Relaxed structures from a DFT study of S on N's site next to a vacancy of N in GaN (P63mc)

They can include metastable forms, forms that only their symmetry keeps from distorting, and reference structures, such as a clean host or a free molecule. Many lattices were held, and may come from another functional. Learned potentials proposed many of the starting structures, and made any amorphous part.

A supercell with the defect (78 Ga, 76 N and 1 S atoms), relaxed in r2SCAN:
155
Lattice="11.1438 -2.7574 5.1846 -1.592 -8.2721 10.3692 6.3679 -5.5148 -10.3692" pbc="T T T"
N 7.956 -6.411 -8.437
Ga 6.379 -7.326 -7.765
N 6.418 -7.311 -5.806
N 9.501 -7.318 -5.805
N 12.698 -7.34 -5.802
N 4.763 -4.601 -5.849
Ga 6.389 -9.159 -5.176
Ga 9.535 -9.168 -5.169
Ga 4.824 -6.429 -5.15
Ga 7.961 -6.254 -5.18
Ga 11.09 -6.428 -5.145
N 6.336 -3.633 -3.327
N 6.364 -9.257 -3.239
N 9.564 -9.26 -3.232
N 12.737 -9.19 -3.222
N 15.919 -9.192 -3.236
N 4.927 -6.472 -3.191
N 10.992 -6.471 -3.189
Ga 7.961 -4.733 -3.23
N 3.201 -3.698 -3.235
Ga 4.772 -10.124 -2.603
Ga 7.962 -10.149 -2.603
Ga 11.156 -10.126 -2.59
Ga 14.333 -10.099 -2.577
Ga 12.651 -7.352 -2.586
Ga 15.881 -7.355 -2.612
Ga 4.818 -4.613 -2.613
Ga 6.631 -7.439 -2.524
Ga 9.292 -7.442 -2.521
S 7.96 -4.666 -0.835
N 4.753 -10.131 -0.653
N 6.357 -12.865 -0.649
N 7.967 -10.117 -0.643
N 11.183 -10.138 -0.635
N 14.362 -10.099 -0.621
N 3.187 -7.351 -0.638
N 6.325 -7.421 -0.56
N 9.598 -7.426 -0.558
N 12.734 -7.356 -0.634
N 4.727 -4.598 -0.644
N 11.194 -4.604 -0.648
N 3.178 -1.838 -0.648
Ga 4.745 -11.958 -0.026
Ga 11.164 -11.967 -0.002
Ga 7.965 -11.95 -0.028
Ga 14.341 -11.941 0.002
Ga 6.342 -9.257 0.011
Ga 9.593 -9.26 0.021
Ga 12.76 -9.194 0.01
Ga 4.769 -6.441 0.017
Ga 11.153 -6.446 0.017
Ga 14.328 -6.44 -0.007
Ga 3.143 -3.673 0.004
Ga 1.587 -0.915 -0.012
Ga 7.963 -6.717 0.124
Ga 6.176 -3.574 0.062
N 9.539 -14.707 1.947
N 11.155 -11.955 1.948
N 4.725 -11.933 1.912
N 7.983 -11.931 1.912
N 3.165 -9.183 1.942
N 14.334 -11.95 1.953
N 6.365 -9.202 1.958
N 9.582 -9.204 1.97
N 12.785 -9.203 1.964
N 7.961 -6.464 2.02
N 1.584 -6.429 1.953
N 4.766 -6.424 1.972
N 11.156 -6.439 1.971
N 3.174 -3.661 1.959
N 6.35 -3.666 1.974
N 9.56 -3.683 1.965
Ga 6.356 -12.817 2.492
Ga 9.556 -12.867 2.575
Ga 12.742 -12.865 2.592
Ga 4.757 -10.101 2.57
Ga 7.971 -10.101 2.578
Ga 11.179 -10.122 2.6
Ga 14.409 -10.11 2.594
Ga 6.34 -7.367 2.62
Ga 9.58 -7.37 2.624
Ga 12.754 -7.363 2.596
Ga 3.169 -7.349 2.595
Ga 1.584 -4.59 2.599
Ga 4.75 -4.593 2.619
Ga 7.953 -4.601 2.584
Ga 11.161 -4.609 2.609
Ga 3.16 -1.817 2.604
Ga 6.348 -1.818 2.621
N 6.366 -12.709 4.389
N 14.295 -15.634 4.542
N 9.56 -12.872 4.523
N 12.731 -12.87 4.542
N 1.613 -10.114 4.538
N 4.767 -10.052 4.512
N 7.977 -10.049 4.519
N 12.717 -7.355 4.549
N 3.177 -7.337 4.545
N 1.593 -4.588 4.544
N 7.947 -4.587 4.536
N 11.138 -4.59 4.549
N 11.149 -10.112 4.551
N 6.359 -7.337 4.561
N 9.557 -7.337 4.566
N 4.763 -4.578 4.559
Ga 4.736 -11.89 5.086
Ga 7.995 -11.888 5.089
Ga 12.708 -14.704 5.191
Ga 11.141 -11.953 5.185
Ga 14.32 -11.949 5.177
Ga 3.184 -9.171 5.182
Ga 6.37 -9.177 5.176
Ga 9.567 -9.174 5.191
Ga 12.738 -9.194 5.185
Ga 1.59 -6.422 5.183
Ga 4.766 -6.422 5.194
Ga 7.955 -6.423 5.188
Ga 11.143 -6.422 5.2
Ga 6.358 -3.669 5.197
Ga 9.541 -3.68 5.185
N 7.993 -11.901 7.044
N 12.677 -14.711 7.14
N 11.125 -11.962 7.137
N 3.186 -9.193 7.132
N 6.373 -9.188 7.131
N 9.558 -9.173 7.142
N 1.589 -6.467 7.133
N 4.786 -6.449 7.141
N 7.962 -6.421 7.142
N 11.149 -6.41 7.148
Ga 9.51 -12.885 7.754
Ga 12.72 -12.871 7.77
Ga 1.606 -10.127 7.767
Ga 4.785 -10.114 7.754
Ga 7.961 -10.108 7.755
Ga 11.136 -10.116 7.771
Ga -0.005 -7.367 7.766
Ga 3.19 -7.361 7.766
Ga 6.378 -7.355 7.775
Ga 9.557 -7.335 7.776
N 4.757 -10.077 9.719
N 7.986 -10.075 9.721
N 11.148 -10.109 9.727
N 6.388 -7.362 9.729
N 3.191 -7.346 9.717
N 9.572 -7.322 9.727
Ga 11.186 -11.95 10.363
Ga 8.154 -11.848 10.423
Ga 3.16 -9.165 10.363
Ga 6.371 -9.192 10.372
Ga 9.579 -9.151 10.364
N 11.15 -11.965 12.317
N 6.356 -9.197 12.325
N 9.54 -9.212 12.316
Ga 7.945 -10.108 12.97
